Relaxed structures from a DFT study of CH3CCH2 adsorbed on Al/Ir-terminated IrAl(110)

They can include metastable forms and reference structures, such as a clean host or a free molecule. Learned potentials proposed many of the starting structures, and made any amorphous part.

A slab (Al32C3H5Ir32), relaxed in rev-vdW-DF2 with the first 32 atoms held:
72
Lattice="10.4141 0 0 -3.4714 9.8185 0 0 0 22.5" pbc="T T F"
Ir 0.868 1.227 6
Al 3.471 1.227 6
Ir 6.075 1.227 6
Al 8.678 1.227 6
Al 0 3.682 6
Ir 2.603 3.682 6
Al 5.207 3.682 6
Ir 7.81 3.682 6
Ir -0.868 6.136 6
Al 1.736 6.136 6
Ir 4.339 6.136 6
Al 6.943 6.136 6
Al -1.736 8.591 6
Ir 0.868 8.591 6
Al 3.471 8.591 6
Ir 6.075 8.591 6
Al 0 0 8.126
Ir 2.603 0 8.126
Al 5.207 0 8.126
Ir 7.81 0 8.126
Ir -0.868 2.455 8.126
Al 1.736 2.455 8.126
Ir 4.339 2.455 8.126
Al 6.943 2.455 8.126
Al -1.736 4.909 8.126
Ir 0.868 4.909 8.126
Al 3.471 4.909 8.126
Ir 6.075 4.909 8.126
Ir -2.603 7.364 8.126
Al 0 7.364 8.126
Ir 2.603 7.364 8.126
Al 5.207 7.364 8.126
Ir 0.877 1.219 10.199
Ir 6.071 1.232 10.198
Al 8.679 1.23 10.249
Ir 2.612 3.678 10.199
Ir 7.783 3.693 10.21
Ir 4.36 6.105 10.205
Ir -0.895 6.163 10.22
Ir 0.861 8.593 10.203
Ir 6.103 8.578 10.215
Al 3.473 1.227 10.27
Al 0.012 3.68 10.279
Al 5.199 3.668 10.284
Al 1.737 6.138 10.253
Al 6.938 6.134 10.305
Al -1.728 8.593 10.318
Al 3.465 8.595 10.277
Ir 2.629 0.029 12.301
Ir 7.838 0.037 12.265
Ir 4.338 2.446 12.289
Ir 9.533 2.422 12.266
Ir 0.92 4.935 12.273
Ir 2.579 7.343 12.271
Al -1.618 4.853 12.399
Ir 6.121 4.986 12.442
Ir 7.797 7.273 12.446
Al 5.117 7.419 12.388
Al 1.721 2.476 12.519
Al 6.929 2.471 12.515
Al -0.005 7.376 12.537
Al -3.444 9.81 12.486
Al 1.771 9.808 12.522
Al 3.516 4.912 12.551
C 7.098 5.783 14.097
C 6.86 7.172 14.425
H 5.816 7.524 14.518
H 8.46 4.138 14.739
C 7.929 5.028 15.119
H 7.47 7.621 15.223
H -1.758 5.687 15.622
H 7.222 4.657 15.882

A slab (Al32C3H5Ir32), relaxed in rev-vdW-DF2 with the first 32 atoms held:
72
Lattice="10.4141 0 0 -3.4714 9.8185 0 0 0 22.5" pbc="T T F"
Ir 0.868 1.227 6
Al 3.471 1.227 6
Ir 6.075 1.227 6
Al 8.678 1.227 6
Al 0 3.682 6
Ir 2.603 3.682 6
Al 5.207 3.682 6
Ir 7.81 3.682 6
Ir -0.868 6.136 6
Al 1.736 6.136 6
Ir 4.339 6.136 6
Al 6.943 6.136 6
Al -1.736 8.591 6
Ir 0.868 8.591 6
Al 3.471 8.591 6
Ir 6.075 8.591 6
Al 0 0 8.126
Ir 2.603 0 8.126
Al 5.207 0 8.126
Ir 7.81 0 8.126
Ir -0.868 2.455 8.126
Al 1.736 2.455 8.126
Ir 4.339 2.455 8.126
Al 6.943 2.455 8.126
Al -1.736 4.909 8.126
Ir 0.868 4.909 8.126
Al 3.471 4.909 8.126
Ir 6.075 4.909 8.126
Ir -2.603 7.364 8.126
Al 0 7.364 8.126
Ir 2.603 7.364 8.126
Al 5.207 7.364 8.126
Ir 0.87 1.23 10.199
Ir 6.067 1.229 10.192
Ir 2.603 3.68 10.199
Ir 7.791 3.703 10.219
Ir 4.361 6.109 10.225
Ir -0.898 6.155 10.218
Ir 0.866 8.597 10.192
Ir 6.107 8.585 10.21
Al 3.467 1.229 10.26
Al 8.678 1.227 10.253
Al -0.003 3.682 10.28
Al 5.199 3.669 10.3
Al 1.733 6.133 10.258
Al 6.944 6.146 10.288
Al -1.729 8.613 10.288
Al 3.477 8.587 10.277
Ir 2.62 0.033 12.287
Ir 7.806 0.033 12.269
Ir 4.303 2.419 12.287
Ir 9.514 2.429 12.271
Ir 0.852 4.936 12.272
Ir 2.575 7.352 12.271
Ir 6.054 4.978 12.365
Al -0.015 7.388 12.436
Ir 7.725 7.373 12.392
Al 0.004 0.009 12.534
Al 6.904 2.448 12.458
Al 1.695 2.474 12.528
Al -1.704 4.843 12.529
Al 3.44 4.888 12.51
Al 5.138 7.435 12.469
Al 1.747 9.805 12.534
H 6.075 5.358 14.151
C 7.997 6.448 14.191
C 7.27 5.25 14.292
H -0.568 7.26 15.023
H 7.431 4.54 15.116
C -1.554 6.88 15.339
H -2.055 7.725 15.843
H -1.406 6.074 16.077

A slab (Al32C3H5Ir32), relaxed in rev-vdW-DF2 with the first 32 atoms held:
72
Lattice="10.4141 0 0 -3.4714 9.8185 0 0 0 22.5" pbc="T T F"
Ir 0.868 1.227 6
Al 3.471 1.227 6
Ir 6.075 1.227 6
Al 8.678 1.227 6
Al 0 3.682 6
Ir 2.603 3.682 6
Al 5.207 3.682 6
Ir 7.81 3.682 6
Ir -0.868 6.136 6
Al 1.736 6.136 6
Ir 4.339 6.136 6
Al 6.943 6.136 6
Al -1.736 8.591 6
Ir 0.868 8.591 6
Al 3.471 8.591 6
Ir 6.075 8.591 6
Al 0 0 8.126
Ir 2.603 0 8.126
Al 5.207 0 8.126
Ir 7.81 0 8.126
Ir -0.868 2.455 8.126
Al 1.736 2.455 8.126
Ir 4.339 2.455 8.126
Al 6.943 2.455 8.126
Al -1.736 4.909 8.126
Ir 0.868 4.909 8.126
Al 3.471 4.909 8.126
Ir 6.075 4.909 8.126
Ir -2.603 7.364 8.126
Al 0 7.364 8.126
Ir 2.603 7.364 8.126
Al 5.207 7.364 8.126
Ir 6.075 1.224 10.201
Ir 0.818 1.251 10.219
Ir 7.849 3.643 10.218
Ir 2.581 3.708 10.208
Ir -0.836 6.124 10.208
Ir 4.337 6.139 10.199
Ir 0.871 8.59 10.199
Ir 6.072 8.59 10.201
Al 3.466 1.227 10.279
Al 8.66 1.202 10.301
Al 0.007 3.692 10.302
Al 5.21 3.683 10.255
Al 6.944 6.132 10.279
Al 1.747 6.153 10.298
Al -1.736 8.594 10.255
Al 3.471 8.591 10.264
Ir 4.362 2.478 12.271
Ir 6.055 4.882 12.272
Ir -2.587 7.392 12.271
Ir 2.624 7.392 12.29
Ir -0.886 9.79 12.272
Ir 4.314 9.781 12.3
Al 1.821 2.411 12.416
Ir 0.832 4.855 12.421
Al 8.61 4.974 12.414
Al 5.177 0.015 12.53
Al 6.947 2.431 12.498
Ir -0.817 2.525 12.46
Al 3.453 4.926 12.519
Al 5.232 7.34 12.53
Al 0.023 7.351 12.518
Al 6.92 9.814 12.497
C -0.474 3.003 14.304
C 0.367 4.218 14.449
H 1.28 4.002 15.036
H -0.175 5.003 15.01
H 8.863 1.42 15.325
C 9.475 2.304 15.537
H -0.063 2.008 16.144
H 8.896 3.009 16.162

A slab (Al32C3H5Ir32), relaxed in rev-vdW-DF2 with the first 32 atoms held:
72
Lattice="10.4141 0 0 -3.4714 9.8185 0 0 0 22.5" pbc="T T F"
Ir 0.868 1.227 6
Al 3.471 1.227 6
Ir 6.075 1.227 6
Al 8.678 1.227 6
Al 0 3.682 6
Ir 2.603 3.682 6
Al 5.207 3.682 6
Ir 7.81 3.682 6
Ir -0.868 6.136 6
Al 1.736 6.136 6
Ir 4.339 6.136 6
Al 6.943 6.136 6
Al -1.736 8.591 6
Ir 0.868 8.591 6
Al 3.471 8.591 6
Ir 6.075 8.591 6
Al 0 0 8.126
Ir 2.603 0 8.126
Al 5.207 0 8.126
Ir 7.81 0 8.126
Ir -0.868 2.455 8.126
Al 1.736 2.455 8.126
Ir 4.339 2.455 8.126
Al 6.943 2.455 8.126
Al -1.736 4.909 8.126
Ir 0.868 4.909 8.126
Al 3.471 4.909 8.126
Ir 6.075 4.909 8.126
Ir -2.603 7.364 8.126
Al 0 7.364 8.126
Ir 2.603 7.364 8.126
Al 5.207 7.364 8.126
Ir 0.889 1.201 10.208
Ir 6.036 1.266 10.219
Ir 2.653 3.658 10.219
Ir 7.81 3.685 10.201
Ir -0.871 6.138 10.199
Ir 4.342 6.138 10.201
Ir 0.835 8.603 10.208
Ir 6.077 8.589 10.199
Al 3.464 1.217 10.302
Al 8.675 1.226 10.255
Al 0.004 3.683 10.279
Al 5.225 3.708 10.301
Al 1.735 6.134 10.255
Al 6.942 6.137 10.263
Al -1.748 8.575 10.298
Al 3.47 8.596 10.279
Ir 7.83 0.028 12.272
Ir 9.523 2.431 12.271
Ir 0.886 4.938 12.272
Ir 6.1 4.947 12.3
Ir 2.587 7.337 12.271
Ir 7.789 7.335 12.29
Ir 2.64 0.053 12.42
Al 1.649 2.498 12.414
Al 1.803 9.755 12.415
Ir 4.287 2.385 12.46
Al 6.937 2.478 12.499
Al -1.706 4.894 12.53
Al 3.494 4.915 12.496
Al -0.023 7.377 12.519
Al 5.181 7.388 12.53
Al -3.453 9.802 12.518
C 3.928 1.917 14.304
C 3.094 0.698 14.449
H 2.179 0.91 15.035
H 0.168 9.734 15.011
H 5.016 3.492 15.328
C 4.364 2.636 15.537
H 3.468 2.988 16.084
H 4.879 1.933 16.218

A slab (Al32C3H5Ir32), relaxed in rev-vdW-DF2 with the first 32 atoms held:
72
Lattice="10.4141 0 0 -3.4714 9.8185 0 0 0 22.5" pbc="T T F"
Ir 0.868 1.227 6
Al 3.471 1.227 6
Ir 6.075 1.227 6
Al 8.678 1.227 6
Al 0 3.682 6
Ir 2.603 3.682 6
Al 5.207 3.682 6
Ir 7.81 3.682 6
Ir -0.868 6.136 6
Al 1.736 6.136 6
Ir 4.339 6.136 6
Al 6.943 6.136 6
Al -1.736 8.591 6
Ir 0.868 8.591 6
Al 3.471 8.591 6
Ir 6.075 8.591 6
Al 0 0 8.126
Ir 2.603 0 8.126
Al 5.207 0 8.126
Ir 7.81 0 8.126
Ir -0.868 2.455 8.126
Al 1.736 2.455 8.126
Ir 4.339 2.455 8.126
Al 6.943 2.455 8.126
Al -1.736 4.909 8.126
Ir 0.868 4.909 8.126
Al 3.471 4.909 8.126
Ir 6.075 4.909 8.126
Ir -2.603 7.364 8.126
Al 0 7.364 8.126
Ir 2.603 7.364 8.126
Al 5.207 7.364 8.126
Ir 0.874 1.225 10.193
Ir 6.076 1.22 10.207
Ir 2.606 3.679 10.203
Ir 7.811 3.686 10.192
Ir -0.868 6.13 10.194
Ir 4.303 6.155 10.212
Ir 0.893 8.576 10.208
Ir 6.075 8.591 10.199
Al 3.479 1.223 10.278
Al 8.691 1.245 10.259
Al 0.002 3.676 10.263
Al 5.204 3.684 10.273
Al 1.736 6.13 10.305
Al 6.933 6.137 10.271
Al -1.732 8.593 10.266
Al 3.47 8.594 10.295
Ir 7.863 0.036 12.251
Ir 4.357 2.442 12.287
Ir -0.848 2.464 12.279
Ir 0.849 4.87 12.28
Ir 6.078 4.905 12.27
Ir -2.599 7.361 12.273
Ir -0.841 9.798 12.269
Al -0.005 7.345 12.414
Ir 2.667 7.382 12.409
Al 0.04 0.015 12.522
Al 1.75 2.427 12.528
Al 6.962 2.481 12.495
Al 3.475 4.901 12.511
Al 8.665 4.898 12.534
Al 5.236 7.351 12.495
Al 1.725 9.817 12.642
C 2.246 8.031 14.361
H 3.698 9.643 14.523
H 0.193 7.437 14.831
C 2.832 9.115 14.953
H 1.417 6.212 15.184
C 1.229 7.296 15.205
H 2.548 9.429 15.965
H 1.236 7.648 16.25
